Relaxed structures from a DFT study of Sn substituting for Si at the (110) twin boundary in MnP-type NiSi

They can include metastable forms and reference structures, such as a clean host or a free molecule. Learned potentials proposed many of the starting structures, and made any amorphous part.

A periodic cell (Ni48Si47Sn), relaxed in r2SCAN:
96
Lattice="10.2221 0 0 0 10.034 0 0 0 11.1379" pbc="T T T"
Si 0.914 4.196 0.444
Si 0.914 7.511 0.445
Sn 0.954 0.837 0.55
Si 6.03 0.836 0.467
Si 6.022 4.186 0.456
Si 6.022 7.521 0.456
Ni 7.618 5.854 1.043
Ni 7.613 2.519 1.061
Ni 2.6 2.631 1.083
Ni 2.523 5.853 1.051
Ni 2.6 9.077 1.083
Ni 7.613 9.189 1.061
Ni 5.089 2.513 1.732
Ni 5.082 5.853 1.734
Ni 10.183 5.853 1.73
Ni 5.089 9.193 1.732
Ni 10.114 2.657 1.8
Ni 10.114 9.05 1.8
Si 3.482 0.837 2.299
Si 8.578 0.837 2.323
Si 8.539 4.219 2.348
Si 8.54 7.488 2.348
Si 3.496 4.226 2.364
Si 3.495 7.481 2.363
Si 1.634 2.539 3.251
Si 6.751 2.506 3.262
Si 1.644 5.853 3.257
Si 6.748 5.854 3.261
Si 1.634 9.167 3.251
Si 6.751 9.201 3.261
Ni 0.039 0.837 3.826
Ni 5.146 0.837 3.835
Ni 0.03 4.214 3.855
Ni 5.164 4.188 3.852
Ni 0.029 7.494 3.855
Ni 5.164 7.521 3.852
Ni 2.584 0.836 4.493
Ni 7.711 0.836 4.52
Ni 2.6 4.188 4.534
Ni 7.7 4.182 4.53
Ni 2.6 7.519 4.534
Ni 7.7 7.525 4.53
Si 4.198 2.506 5.096
Si 9.311 2.514 5.095
Si 4.199 5.854 5.119
Si 9.3 5.854 5.13
Si 4.198 9.201 5.096
Si 9.311 9.193 5.095
Si 0.915 0.837 6.025
Si 6.024 0.837 6.028
Si 0.909 4.19 6.036
Si 6.021 4.185 6.043
Si 0.909 7.518 6.036
Si 6.021 7.523 6.043
Ni 2.514 2.515 6.6
Ni 7.625 2.513 6.611
Ni 2.514 5.854 6.625
Ni 7.619 5.854 6.623
Ni 2.514 9.192 6.6
Ni 7.625 9.194 6.611
Ni 5.075 2.51 7.293
Ni 10.179 2.51 7.287
Ni 5.064 5.853 7.305
Ni 10.182 5.853 7.313
Ni 5.075 9.197 7.293
Ni 10.179 9.196 7.287
Si 3.495 0.837 7.835
Si 8.559 0.837 7.862
Si 3.466 4.178 7.883
Si 8.58 4.181 7.881
Si 3.467 7.529 7.883
Si 8.58 7.526 7.882
Si 1.643 2.5 8.793
Si 6.754 2.517 8.81
Si 1.647 5.853 8.818
Si 6.748 5.853 8.802
Si 1.643 9.207 8.793
Si 6.754 9.19 8.81
Ni 10.22 0.837 9.341
Ni 5.173 0.837 9.396
Ni 0.042 4.182 9.392
Ni 5.153 4.187 9.394
Ni 0.042 7.527 9.393
Ni 5.153 7.52 9.394
Ni 2.694 0.836 9.979
Ni 7.699 0.836 10.077
Ni 2.602 4.178 10.075
Ni 7.697 4.2 10.077
Ni 2.602 7.528 10.075
Ni 7.697 7.507 10.077
Si 9.254 2.547 10.645
Si 9.255 9.16 10.645
Si 4.224 2.52 10.661
Si 4.201 5.854 10.668
Si 9.309 5.854 10.667
Si 4.224 9.187 10.66

A periodic cell (Ni72Si71Sn), relaxed in r2SCAN with the first 24 atoms held:
144
Lattice="5.5689 6.1081 0 -5.5689 6.1081 0 0 0 25.0817" pbc="T T T"
Ni -0.311 5.533 0.007
Ni -0.311 11.641 0.007
Si -0.963 3.313 0.412
Si -0.963 9.421 0.412
Si -1.763 7.01 0.972
Si 3.806 7.011 0.972
Ni 0.387 1.621 1.335
Ni -2.457 4.832 1.305
Ni 3.112 4.832 1.305
Ni 0.387 7.729 1.335
Si -4.619 5.471 1.932
Si 0.95 5.47 1.932
Si -1.834 2.417 23.15
Si -1.834 8.524 23.15
Ni -2.398 4.675 23.747
Ni 3.171 4.675 23.747
Ni 0.327 1.778 23.777
Ni 0.327 7.886 23.777
Si 1.022 3.957 24.109
Si 1.022 10.065 24.109
Si -3.747 6.367 24.67
Si 1.822 6.367 24.67
Ni -3.096 8.587 25.075
Ni 2.473 8.587 25.075
Si 1.886 3.086 2.234
Si 1.887 9.193 2.234
Ni -0.351 3.763 2.724
Ni -0.347 9.871 2.727
Ni -3.117 6.908 2.855
Ni 2.456 6.904 2.86
Si -0.907 1.54 3.268
Si -0.909 7.65 3.267
Si -1.856 5.173 3.619
Si 3.724 5.174 3.621
Ni 0.346 5.934 4.145
Ni -2.444 2.95 4.187
Ni -5.226 5.928 4.156
Ni -2.443 9.057 4.189
Si 0.94 3.675 4.636
Si 0.939 9.778 4.642
Si -3.724 7.355 5.074
Si 1.856 7.355 5.083
Ni -0.349 1.98 5.522
Ni 2.451 5.1 5.548
Ni -0.341 8.082 5.527
Ni -3.133 5.096 5.564
Si -0.952 5.803 6.014
Si 4.65 5.819 6.07
Si -1.861 9.492 6.446
Si -1.875 3.376 6.451
Ni 0.326 4.089 6.923
Ni 0.348 10.209 6.943
Ni -2.459 7.224 6.973
Ni 3.133 7.219 6.997
Si 0.925 1.84 7.43
Si 0.939 7.949 7.436
Si 1.861 5.495 7.817
Si -3.71 5.517 7.881
Ni -0.404 6.249 8.193
Ni 5.24 6.244 8.339
Ni 2.436 3.257 8.357
Ni 2.447 9.367 8.379
Si -0.933 3.984 8.874
Si -0.946 10.144 8.855
Si -1.876 7.648 9.249
Si 3.686 7.63 9.28
Ni 0.31 8.499 9.627
Ni 0.333 2.254 9.664
Ni -2.405 5.411 9.801
Ni 3.172 5.388 9.791
Si -4.657 6.091 10.308
Sn 0.788 6.118 10.344
Si 1.887 3.609 10.61
Si 1.865 9.825 10.629
Ni -3.121 7.508 11.231
Ni -0.344 4.175 11.315
Ni 2.476 7.614 11.287
Ni -0.305 10.454 11.251
Si -0.986 2.087 11.592
Si -0.99 8.287 11.584
Si 3.759 5.837 12.137
Si -1.77 5.821 12.167
Ni 0.334 0.555 12.576
Ni -2.458 3.625 12.58
Ni 3.096 3.635 12.553
Ni 0.306 6.772 12.735
Si 0.958 2.812 12.98
Si 0.983 8.96 12.983
Si -3.78 5.217 13.547
Si 1.787 5.234 13.56
Ni -0.375 4.522 13.914
Ni -3.135 7.408 13.894
Ni 2.479 7.417 13.903
Ni -0.382 10.624 13.907
Si 4.634 6.769 14.495
Si -1.003 6.77 14.551
Si -1.87 3.052 14.819
Si -1.898 9.165 14.801
Ni 0.353 2.375 15.308
Ni 0.342 8.466 15.284
Ni 3.124 5.345 15.443
Ni -2.467 5.328 15.458
Si 0.913 4.599 15.849
Si 0.899 10.691 15.844
Si -3.726 7.069 16.215
Si 1.846 7.067 16.207
Ni -0.348 6.309 16.748
Ni 5.224 6.31 16.731
Ni 2.442 3.186 16.768
Ni 2.44 9.287 16.764
Si -0.941 2.456 17.22
Si -0.942 8.567 17.21
Si -1.856 4.881 17.667
Si 3.718 4.887 17.658
Ni 0.342 4.155 18.1
Ni -2.447 7.145 18.148
Ni 3.123 7.144 18.145
Ni 0.343 10.263 18.099
Si -4.644 6.426 18.637
Si 0.93 6.426 18.641
Si 1.858 2.754 19.025
Si 1.86 8.863 19.023
Ni -0.337 2.037 19.516
Ni -0.337 8.143 19.511
Ni -3.127 5.026 19.568
Ni 2.445 5.024 19.564
Si -0.928 4.294 20.009
Si -0.927 10.402 20.006
Si -1.839 6.724 20.443
Si 3.729 6.724 20.443
Ni -2.44 2.871 20.927
Ni -5.225 6.001 20.896
Ni 0.345 6.001 20.897
Ni -2.438 8.98 20.925
Si 0.935 2.118 21.456
Si 0.933 8.226 21.454
Si -3.693 4.59 21.817
Si 1.879 4.59 21.816
Ni -0.329 3.848 22.226
Ni -0.33 9.957 22.225
Ni -3.133 6.817 22.355
Ni 2.436 6.817 22.356
Si 4.672 6.139 22.85
Si -0.897 6.139 22.85

A periodic cell (Ni72Si71Sn), relaxed in r2SCAN with the first 24 atoms held:
144
Lattice="5.5689 6.1081 0 -5.5689 6.1081 0 0 0 25.0817" pbc="T T T"
Ni -0.311 5.533 0.007
Ni -0.311 11.641 0.007
Si -0.963 3.313 0.412
Si -0.963 9.421 0.412
Si -1.763 7.01 0.972
Si 3.806 7.011 0.972
Ni 0.387 1.621 1.335
Ni -2.457 4.832 1.305
Ni 3.112 4.832 1.305
Ni 0.387 7.729 1.335
Si -4.619 5.471 1.932
Si 0.95 5.47 1.932
Si -1.834 2.417 23.15
Si -1.834 8.524 23.15
Ni -2.398 4.675 23.747
Ni 3.171 4.675 23.747
Ni 0.327 1.778 23.777
Ni 0.327 7.886 23.777
Si 1.022 3.957 24.109
Si 1.022 10.065 24.109
Si -3.747 6.367 24.67
Si 1.822 6.367 24.67
Ni -3.096 8.587 25.075
Ni 2.473 8.587 25.075
Si 1.887 3.086 2.23
Si 1.888 9.193 2.232
Ni -0.351 3.767 2.724
Ni -0.347 9.872 2.726
Ni -3.115 6.907 2.857
Ni 2.454 6.906 2.86
Si -0.908 1.543 3.265
Si -0.91 7.649 3.264
Si -1.852 5.177 3.626
Si 3.724 5.177 3.618
Ni -2.441 2.953 4.187
Ni -5.224 5.937 4.153
Ni 0.342 5.936 4.152
Ni -2.44 9.062 4.185
Si 0.945 3.675 4.628
Si 0.947 9.79 4.637
Si -3.715 7.36 5.078
Si 1.852 7.36 5.08
Ni -0.342 1.982 5.518
Ni 2.446 5.105 5.545
Ni -0.342 8.099 5.514
Ni -3.126 5.106 5.565
Si -0.936 5.832 6.053
Si 4.643 5.823 6.057
Si -1.861 3.387 6.44
Si -1.857 9.503 6.443
Ni 0.327 4.102 6.908
Ni 0.343 10.22 6.933
Ni -2.444 7.237 6.986
Ni 3.129 7.224 6.988
Si 0.93 1.858 7.43
Si 0.927 7.975 7.428
Si 1.788 5.541 7.792
Si -3.728 5.539 7.862
Ni 2.44 3.279 8.347
Ni -0.358 6.273 8.308
Ni 5.236 6.258 8.319
Ni 2.452 9.393 8.346
Si -0.913 4.046 8.875
Si -0.919 10.151 8.882
Si -1.869 7.693 9.242
Si 3.72 7.692 9.236
Ni 3.082 5.464 9.604
Ni 0.347 2.315 9.657
Ni 0.329 8.426 9.65
Ni -2.414 5.469 9.756
Si -4.658 6.111 10.295
Si 0.9 6.151 10.262
Si 1.866 3.737 10.594
Si 1.906 9.869 10.571
Ni 2.362 7.703 11.119
Ni -0.302 4.41 11.21
Ni -3.146 7.564 11.17
Ni -0.181 10.349 11.256
Si -0.973 2.255 11.543
Si -1.004 8.25 11.57
Sn 3.685 5.832 12.041
Si -1.831 5.873 12.117
Ni -2.454 3.662 12.542
Ni 0.322 6.673 12.55
Ni 0.384 0.646 12.569
Ni 3.027 3.498 12.598
Si 0.929 2.797 13.034
Si 0.983 8.902 12.961
Si -3.799 5.217 13.523
Si 1.691 5.156 13.607
Ni -0.424 4.486 13.918
Ni -3.093 7.384 13.883
Ni 2.432 7.386 13.906
Ni -0.358 10.584 13.915
Si -0.935 6.75 14.484
Si 4.648 6.75 14.522
Si -1.909 3.018 14.802
Si -1.875 9.135 14.816
Ni 0.341 2.348 15.332
Ni 0.351 8.455 15.304
Ni -2.453 5.326 15.421
Ni 3.115 5.316 15.424
Si 0.914 10.692 15.835
Si 0.89 4.57 15.868
Si 1.85 7.047 16.212
Si -3.709 7.05 16.207
Ni -0.348 6.302 16.732
Ni 5.227 6.299 16.742
Ni 2.442 3.167 16.767
Ni 2.434 9.278 16.764
Si -0.957 2.45 17.227
Si -0.941 8.556 17.216
Si -1.863 4.881 17.649
Si 3.709 4.878 17.651
Ni 0.337 4.146 18.104
Ni 0.34 10.258 18.092
Ni -2.444 7.137 18.151
Ni 3.118 7.135 18.154
Si -4.641 6.42 18.639
Si 0.922 6.419 18.637
Si 1.858 2.747 19.027
Si 1.855 8.858 19.024
Ni -0.339 2.029 19.516
Ni -0.339 8.14 19.516
Ni -3.127 5.019 19.564
Ni 2.442 5.018 19.563
Si -0.932 4.289 20.006
Si -0.928 10.398 20.003
Si -1.842 6.719 20.444
Si 3.727 6.716 20.445
Ni -2.441 2.867 20.926
Ni -5.226 5.997 20.896
Ni 0.343 5.996 20.895
Ni -2.439 8.977 20.928
Si 0.933 2.114 21.456
Si 0.932 8.222 21.455
Si -3.691 4.588 21.816
Si 1.878 4.588 21.816
Ni -0.33 3.846 22.224
Ni -0.33 9.954 22.224
Ni -3.133 6.815 22.357
Ni 2.436 6.816 22.357
Si -0.896 6.137 22.849
Si 4.672 6.137 22.85

A periodic cell (Ni72Si71Sn), relaxed in r2SCAN with the first 24 atoms held:
144
Lattice="5.5689 6.1081 0 -5.5689 6.1081 0 0 0 25.0817" pbc="T T T"
Ni -0.311 5.533 0.007
Ni -0.311 11.641 0.007
Si -0.963 3.313 0.412
Si -0.963 9.421 0.412
Si -1.763 7.01 0.972
Si 3.806 7.011 0.972
Ni 0.387 1.621 1.335
Ni -2.457 4.832 1.305
Ni 3.112 4.832 1.305
Ni 0.387 7.729 1.335
Si -4.619 5.471 1.932
Si 0.95 5.47 1.932
Si -1.834 2.417 23.15
Si -1.834 8.524 23.15
Ni -2.398 4.675 23.747
Ni 3.171 4.675 23.747
Ni 0.327 1.778 23.777
Ni 0.327 7.886 23.777
Si 1.022 3.957 24.109
Si 1.022 10.065 24.109
Si -3.747 6.367 24.67
Si 1.822 6.367 24.67
Ni -3.096 8.587 25.075
Ni 2.473 8.587 25.075
Si 1.883 3.089 2.227
Si 1.885 9.196 2.232
Ni -0.353 3.77 2.725
Ni -0.351 9.878 2.725
Ni -3.118 6.909 2.854
Ni 2.45 6.91 2.858
Si -0.915 1.548 3.261
Si -0.91 7.652 3.259
Si -1.851 5.183 3.624
Si 3.716 5.183 3.624
Ni -5.23 5.943 4.15
Ni -2.444 2.961 4.186
Ni 0.342 5.94 4.155
Ni -2.443 9.068 4.175
Si 0.942 3.687 4.634
Si 0.947 9.799 4.634
Si -3.723 7.37 5.068
Si 1.851 7.367 5.079
Ni -0.355 1.997 5.508
Ni -0.339 8.099 5.504
Ni -3.127 5.12 5.559
Ni 2.438 5.114 5.561
Si -0.932 5.836 6.057
Si 4.633 5.843 6.055
Si -1.872 3.4 6.444
Si -1.831 9.514 6.402
Ni 0.323 4.121 6.932
Ni 0.34 10.239 6.924
Ni -2.446 7.236 6.97
Ni 3.11 7.239 6.991
Si 0.921 1.863 7.402
Si 0.909 7.986 7.432
Si -3.742 5.561 7.859
Si 1.814 5.553 7.859
Ni 2.459 3.286 8.231
Ni -0.367 6.286 8.324
Ni 5.223 6.286 8.304
Ni 2.406 9.424 8.346
Si -0.968 4.059 8.865
Si -0.953 10.187 8.861
Si 3.661 7.744 9.241
Si -1.915 7.682 9.254
Ni 0.238 2.263 9.607
Ni 3.182 5.601 9.708
Ni 0.294 8.458 9.66
Ni -2.478 5.455 9.773
Si -4.709 6.112 10.286
Si 0.853 6.227 10.282
Sn 1.903 3.74 10.622
Si 1.832 9.842 10.612
Ni -0.453 4.445 11.159
Ni 2.414 7.6 11.219
Ni -0.353 10.472 11.239
Ni -3.143 7.461 11.257
Si -0.971 2.214 11.582
Si -1.011 8.279 11.592
Si 3.732 5.879 12.136
Si -1.827 5.866 12.183
Ni -2.479 3.633 12.544
Ni 0.311 0.565 12.552
Ni 0.323 6.685 12.564
Ni 3.148 3.615 12.719
Si 0.972 8.895 12.984
Si 0.973 2.725 13.119
Si -3.812 5.192 13.535
Si 1.755 5.202 13.545
Ni -0.384 4.462 13.88
Ni -3.076 7.346 13.895
Ni 2.471 7.375 13.863
Ni -0.362 10.587 13.92
Si -0.909 6.719 14.506
Si 4.632 6.742 14.491
Si -1.89 3.014 14.8
Si -1.85 9.101 14.859
Ni 0.37 8.44 15.311
Ni 0.347 2.333 15.351
Ni -2.442 5.303 15.421
Ni 3.123 5.295 15.412
Si 0.912 4.564 15.841
Si 0.919 10.676 15.843
Si -3.701 7.031 16.215
Si 1.872 7.028 16.199
Ni -0.333 6.281 16.735
Ni 5.23 6.283 16.727
Ni 2.447 3.155 16.78
Ni 2.445 9.264 16.762
Si -0.951 2.436 17.235
Si -0.93 8.539 17.228
Si 3.716 4.87 17.649
Si -1.856 4.869 17.65
Ni 0.344 4.136 18.096
Ni 0.346 10.248 18.096
Ni -2.44 7.125 18.155
Ni 3.124 7.123 18.152
Si -4.643 6.41 18.637
Si 0.929 6.41 18.637
Si 1.861 2.737 19.031
Si 1.863 8.849 19.024
Ni -0.335 2.024 19.519
Ni -0.333 8.132 19.518
Ni -3.122 5.012 19.564
Ni 2.448 5.01 19.561
Si -0.925 4.283 20.004
Si -0.924 10.391 20.004
Si -1.839 6.712 20.447
Si 3.728 6.711 20.445
Ni -2.437 2.863 20.927
Ni -5.223 5.992 20.896
Ni 0.347 5.991 20.894
Ni -2.436 8.972 20.929
Si 0.936 2.11 21.459
Si 0.935 8.219 21.457
Si -3.688 4.584 21.816
Si 1.882 4.585 21.815
Ni -0.327 3.844 22.224
Ni -0.327 9.952 22.225
Ni -3.131 6.812 22.358
Ni 2.438 6.813 22.356
Si -0.894 6.135 22.85
Si 4.674 6.136 22.85

A periodic cell (Ni72Si71Sn), relaxed in r2SCAN with the first 24 atoms held:
144
Lattice="5.5689 6.1081 0 -5.5689 6.1081 0 0 0 25.0817" pbc="T T T"
Ni -0.311 5.533 0.007
Ni -0.311 11.641 0.007
Si -0.963 3.313 0.412
Si -0.963 9.421 0.412
Si -1.763 7.01 0.972
Si 3.806 7.011 0.972
Ni 0.387 1.621 1.335
Ni -2.457 4.832 1.305
Ni 3.112 4.832 1.305
Ni 0.387 7.729 1.335
Si -4.619 5.471 1.932
Si 0.95 5.47 1.932
Si -1.834 2.417 23.15
Si -1.834 8.524 23.15
Ni -2.398 4.675 23.747
Ni 3.171 4.675 23.747
Ni 0.327 1.778 23.777
Ni 0.327 7.886 23.777
Si 1.022 3.957 24.109
Si 1.022 10.065 24.109
Si -3.747 6.367 24.67
Si 1.822 6.367 24.67
Ni -3.096 8.587 25.075
Ni 2.473 8.587 25.075
Si 1.887 3.086 2.235
Si 1.886 9.194 2.235
Ni -0.349 3.767 2.725
Ni -0.35 9.874 2.731
Ni -3.115 6.908 2.847
Ni 2.452 6.908 2.86
Si -0.915 1.545 3.266
Si -0.906 7.65 3.268
Si -1.849 5.18 3.623
Si 3.716 5.177 3.629
Ni -5.235 5.928 4.146
Ni -2.444 2.959 4.192
Ni 0.352 5.936 4.152
Ni -2.44 9.061 4.192
Si 0.945 3.686 4.639
Si 0.941 9.787 4.645
Si -3.755 7.365 5.037
Si 1.859 7.36 5.086
Ni -0.354 1.993 5.518
Ni -0.334 8.092 5.528
Ni -3.126 5.098 5.558
Ni 2.458 5.106 5.572
Si -0.922 5.82 6.043
Si 4.66 5.829 6.074
Si -1.861 3.399 6.456
Si -1.844 9.504 6.456
Ni 0.333 4.115 6.92
Ni -2.474 7.224 6.857
Ni 3.151 7.243 6.99
Ni 0.349 10.215 6.954
Si 0.927 1.87 7.429
Si 0.936 7.958 7.454
Si -3.689 5.504 7.879
Si 1.881 5.56 7.864
Ni 2.382 3.392 8.305
Ni -0.253 6.171 8.296
Ni 5.261 6.256 8.348
Ni 2.461 9.355 8.376
Si -0.895 3.983 8.899
Si -0.887 10.172 8.911
Sn -1.993 7.603 9.265
Si 3.698 7.634 9.276
Ni 0.354 2.262 9.696
Ni 0.368 8.387 9.705
Ni 3.14 5.418 9.825
Ni -2.459 5.259 9.876
Si -4.669 6.077 10.341
Si 0.899 6.086 10.311
Si 1.839 3.706 10.635
Si 1.81 9.764 10.655
Ni -0.32 4.322 11.247
Ni 2.407 7.532 11.228
Ni -0.343 10.443 11.258
Ni -3.24 7.546 11.401
Si -1.012 2.145 11.584
Si -1.01 8.28 11.68
Si -1.807 5.838 12.151
Si 3.737 5.853 12.158
Ni 0.288 0.557 12.594
Ni -2.465 3.631 12.554
Ni 3.092 3.645 12.579
Ni 0.315 6.68 12.58
Si 0.955 2.791 12.995
Si 0.984 8.904 13.003
Si -3.8 5.212 13.536
Si 1.758 5.206 13.547
Ni -0.391 4.493 13.899
Ni -3.122 7.391 13.929
Ni 2.455 7.38 13.882
Ni -0.381 10.596 13.906
Si -0.949 6.748 14.507
Si 4.613 6.752 14.508
Si -1.891 3.028 14.805
Si -1.883 9.141 14.818
Ni 0.342 2.355 15.309
Ni 0.349 8.462 15.308
Ni -2.459 5.318 15.432
Ni 3.11 5.319 15.434
Si 0.9 4.58 15.841
Si 0.904 10.688 15.842
Si -3.726 7.05 16.215
Si 1.848 7.052 16.207
Ni -0.348 6.298 16.733
Ni 5.22 6.297 16.732
Ni 2.437 3.172 16.765
Ni 2.439 9.281 16.762
Si -0.947 2.448 17.219
Si -0.945 8.555 17.221
Si -1.86 4.879 17.654
Si 3.709 4.878 17.655
Ni 0.339 4.147 18.096
Ni -2.45 7.137 18.148
Ni 3.12 7.136 18.147
Ni 0.339 10.255 18.096
Si -4.648 6.419 18.637
Si 0.923 6.419 18.635
Si 1.856 2.749 19.025
Si 1.858 8.857 19.023
Ni -0.34 2.032 19.515
Ni -0.339 8.14 19.515
Ni -3.128 5.02 19.563
Ni 2.441 5.019 19.563
Si -0.93 4.291 20.004
Si -0.93 10.398 20.005
Si -1.843 6.72 20.442
Si 3.726 6.719 20.442
Ni -2.441 2.869 20.926
Ni -5.227 5.998 20.895
Ni 0.343 5.998 20.894
Ni -2.441 8.977 20.927
Si 0.932 2.115 21.456
Si 0.933 8.223 21.455
Si -3.692 4.588 21.816
Si 1.877 4.589 21.816
Ni -0.33 3.847 22.224
Ni -0.33 9.955 22.225
Ni -3.133 6.815 22.355
Ni 2.436 6.816 22.356
Si -0.897 6.138 22.849
Si 4.672 6.138 22.849

A periodic cell (Ni72Si71Sn), relaxed in r2SCAN with the first 24 atoms held:
144
Lattice="5.5689 6.1081 0 -5.5689 6.1081 0 0 0 25.0817" pbc="T T T"
Ni -0.311 5.533 0.007
Ni -0.311 11.641 0.007
Si -0.963 3.313 0.412
Si -0.963 9.421 0.412
Si -1.763 7.01 0.972
Si 3.806 7.011 0.972
Ni 0.387 1.621 1.335
Ni -2.457 4.832 1.305
Ni 3.112 4.832 1.305
Ni 0.387 7.729 1.335
Si -4.619 5.471 1.932
Si 0.95 5.47 1.932
Si -1.834 2.417 23.15
Si -1.834 8.524 23.15
Ni -2.398 4.675 23.747
Ni 3.171 4.675 23.747
Ni 0.327 1.778 23.777
Ni 0.327 7.886 23.777
Si 1.022 3.957 24.109
Si 1.022 10.065 24.109
Si -3.747 6.367 24.67
Si 1.822 6.367 24.67
Ni -3.096 8.587 25.075
Ni 2.473 8.587 25.075
Si 1.883 3.09 2.232
Si 1.884 9.198 2.232
Ni -0.352 3.773 2.727
Ni -0.351 9.88 2.729
Ni -3.119 6.914 2.854
Ni 2.452 6.914 2.855
Si -0.912 1.553 3.264
Si -0.915 7.658 3.26
Si -1.848 5.19 3.624
Si 3.721 5.189 3.622
Ni 0.344 5.949 4.149
Ni -2.44 2.97 4.185
Ni -5.227 5.947 4.151
Ni -2.444 9.076 4.185
Si 0.943 3.698 4.639
Si 0.947 9.808 4.638
Si -3.728 7.377 5.066
Si 1.853 7.377 5.066
Ni -0.345 2.004 5.517
Ni -0.347 8.119 5.502
Ni -3.124 5.124 5.561
Ni 2.445 5.126 5.556
Si -0.926 5.849 6.053
Si 4.642 5.841 6.056
Si -1.85 3.417 6.441
Si -1.862 9.524 6.442
Ni 0.34 4.141 6.936
Ni 0.337 10.239 6.943
Ni -2.446 7.257 6.955
Ni 3.134 7.254 6.974
Si 0.929 1.888 7.423
Si 0.956 7.984 7.38
Si -3.725 5.568 7.857
Si 1.836 5.571 7.857
Ni 2.423 3.322 8.35
Ni -0.341 6.295 8.311
Ni 5.215 6.304 8.313
Ni 2.453 9.436 8.338
Si -0.976 10.189 8.849
Si -0.945 4.083 8.87
Si -1.901 7.696 9.186
Si 3.68 7.721 9.246
Ni 0.378 8.486 9.512
Ni 0.327 2.369 9.639
Ni -2.431 5.491 9.788
Ni 3.101 5.508 9.772
Si -4.636 6.214 10.227
Si 0.896 6.166 10.282
Si 1.833 3.775 10.616
Si 1.802 9.893 10.594
Ni -0.37 10.745 11.059
Ni -0.339 4.408 11.2
Ni -3.214 7.61 11.176
Ni 2.392 7.627 11.203
Si -0.991 2.213 11.538
Sn -0.902 8.411 11.63
Si -1.849 5.865 12.137
Si 3.688 5.942 12.146
Ni 0.301 0.589 12.54
Ni -2.465 3.664 12.507
Ni 3.013 3.737 12.59
Ni 0.368 6.599 12.618
Si 0.957 2.778 12.977
Si 1.145 8.838 13.171
Si -3.823 5.202 13.497
Si 1.732 5.174 13.607
Ni -3.109 7.358 13.845
Ni -0.367 10.532 13.843
Ni -0.406 4.45 13.899
Ni 2.517 7.29 13.919
Si -0.951 6.711 14.504
Si 4.665 6.686 14.495
Si -1.88 2.989 14.797
Si -1.894 9.102 14.793
Ni 0.356 2.312 15.294
Ni 0.353 8.41 15.345
Ni -2.466 5.277 15.41
Ni 3.128 5.268 15.434
Si 0.904 10.654 15.815
Si 0.888 4.533 15.854
Si -3.706 7.017 16.192
Si 1.862 6.997 16.229
Ni -0.347 6.265 16.737
Ni 5.232 6.263 16.724
Ni 2.442 3.138 16.761
Ni 2.444 9.245 16.758
Si -0.939 2.415 17.21
Si -0.952 8.527 17.228
Si -1.867 4.85 17.645
Si 3.712 4.853 17.654
Ni 0.337 4.123 18.097
Ni -2.451 7.11 18.148
Ni 0.343 10.229 18.082
Ni 3.127 7.113 18.154
Si -4.648 6.397 18.631
Si 0.923 6.395 18.643
Si 1.86 2.728 19.023
Si 1.861 8.836 19.021
Ni -0.337 2.015 19.512
Ni -0.336 8.121 19.515
Ni -3.127 5.001 19.558
Ni 2.446 5 19.566
Si -0.928 4.275 20.003
Si -0.92 10.381 19.999
Si -1.844 6.703 20.442
Si 3.728 6.704 20.445
Ni -2.44 2.856 20.925
Ni -5.224 5.986 20.892
Ni 0.343 5.984 20.897
Ni -2.438 8.963 20.925
Si 0.932 2.105 21.454
Si 0.933 8.213 21.456
Si -3.687 4.581 21.814
Si 1.882 4.579 21.816
Ni -0.327 3.84 22.223
Ni -0.327 9.949 22.223
Ni -3.131 6.81 22.356
Ni 2.438 6.809 22.357
Si 4.676 6.134 22.849
Si -0.895 6.134 22.851
